Relaxed surfaces of Nb5Ge (Cmmm)

Miller indices refer to the conventional cell with roughly a = 4.5 Å, b = 13.7 Å, c = 3.5 Å. A slab's termination, or an adsorbate's site, needn't be the most stable one. Unless it was free, the lattice is the bulk crystal's, which may come from another functional.

A (010) slab (2 Ge and 10 Nb atoms), relaxed in r2SCAN with the first 4 atoms held:
12
Lattice="3.4772 0 0 0 4.4248 0 0 0 26.2287" pbc="T T F"
Nb 0 0 11.935
Nb 1.739 2.212 12.025
Ge 1.739 0 14.204
Nb 0 2.212 14.204
Nb 0 0 7.406
Ge 1.739 2.212 7.544
Nb 1.739 0 9.517
Nb 0 2.212 9.714
Nb 1.739 2.212 16.413
Nb 0 0 16.475
Nb 0 2.212 18.669
Nb 1.739 0 18.751

A (110) slab (8 Ge and 40 Nb atoms), relaxed in r2SCAN:
48
Lattice="6.9545 0 0 0 7.1643 0 0 0 31.6141" pbc="T T F"
Ge 1.739 0.716 7.684
Nb 0.017 5.818 8.203
Nb 3.46 5.818 8.203
Nb 1.739 3.582 8.631
Nb 5.216 3.686 8.668
Nb 3.52 1.561 9.492
Nb 6.912 1.561 9.492
Nb 1.739 6.476 10.181
Nb 5.216 6.537 10.175
Nb 3.495 4.196 10.793
Nb 6.937 4.196 10.793
Ge 1.739 2.064 11.633
Ge 5.216 2.048 11.683
Nb 0.008 7.075 12.312
Nb 3.469 7.075 12.312
Nb 1.739 4.81 12.981
Nb 5.216 4.813 12.986
Nb 0.004 2.76 13.718
Nb 3.473 2.76 13.718
Nb 1.739 0.658 14.383
Nb 5.216 0.661 14.374
Nb 0.001 5.572 15.084
Nb 3.477 5.572 15.084
Ge 1.739 3.415 15.808
Ge 5.216 3.417 15.806
Nb -0.001 1.26 16.53
Nb 3.478 1.26 16.53
Nb 1.739 6.171 17.24
Nb 5.216 6.174 17.231
Nb 3.481 4.072 17.896
Nb 6.95 4.072 17.896
Nb 1.739 2.019 18.628
Nb 5.216 2.022 18.633
Nb 3.486 6.921 19.302
Nb 6.946 6.921 19.302
Ge 1.739 4.784 19.931
Ge 5.216 4.768 19.981
Nb 0.018 2.636 20.821
Nb 3.459 2.636 20.821
Nb 1.739 0.295 21.439
Nb 5.216 0.356 21.433
Nb 0.043 5.271 22.122
Nb 3.435 5.271 22.122
Nb 1.739 3.146 22.946
Nb 5.216 3.25 22.983
Nb 3.495 1.014 23.411
Nb 6.937 1.014 23.411
Ge 5.216 6.116 23.93

A (131) slab (5 Ge and 25 Nb atoms), relaxed in r2SCAN:
30
Lattice="5.6276 0 0 0.409 7.953 0 0 0 24.2447" pbc="T T F"
Ge 1.061 6.529 7.269
Nb 4.445 1.043 7.45
Nb 2.537 3.87 7.433
Nb 1.67 1.196 7.548
Nb 5.337 3.806 7.573
Nb 3.81 6.386 7.578
Nb 3.419 2.509 9.75
Nb 1.715 5.093 9.717
Nb 0.598 2.524 9.796
Nb 2.806 7.678 9.754
Nb 5.612 7.749 9.761
Ge 4.561 5.165 9.867
Nb 1.328 1.08 12.091
Ge 2.405 3.724 12.122
Nb 5.219 3.724 12.122
Nb 0.669 6.287 12.054
Nb 4.14 1.161 12.191
Nb 3.482 6.367 12.154
Ge 0.249 2.282 14.377
Nb 4.211 4.923 14.448
Nb 3.095 2.354 14.528
Nb 1.391 4.938 14.495
Nb 2.413 7.722 14.49
Nb 5.234 7.651 14.483
Nb 0.999 1.061 16.667
Nb 5.1 3.641 16.672
Nb 3.14 6.251 16.697
Nb 2.273 3.577 16.812
Nb 0.365 6.404 16.795
Ge 3.748 0.918 16.976

A (100) slab (5 Ge and 25 Nb atoms), relaxed in r2SCAN:
30
Lattice="3.4772 0 0 0 13.6282 0 0 0 23.6296" pbc="T T F"
Nb 1.739 2.258 7.302
Nb 1.739 11.37 7.302
Nb 0 4.515 7.402
Nb 0 9.113 7.402
Ge 1.739 6.814 7.549
Nb 0 0 7.606
Nb 0 2.252 9.509
Nb 1.739 4.598 9.541
Nb 1.739 9.031 9.541
Nb 0 11.376 9.509
Ge 1.739 0 9.724
Nb 0 6.814 9.693
Nb 0 0 11.815
Nb 1.739 2.181 11.815
Nb 0 4.516 11.815
Ge 1.739 6.814 11.815
Nb 0 9.112 11.815
Nb 1.739 11.447 11.815
Ge 1.739 0 13.905
Nb 0 6.814 13.936
Nb 0 2.252 14.121
Nb 1.739 4.598 14.088
Nb 1.739 9.031 14.088
Nb 0 11.376 14.121
Nb 0 0 16.023
Ge 1.739 6.814 16.08
Nb 0 4.515 16.228
Nb 0 9.113 16.228
Nb 1.739 2.258 16.328
Nb 1.739 11.37 16.328
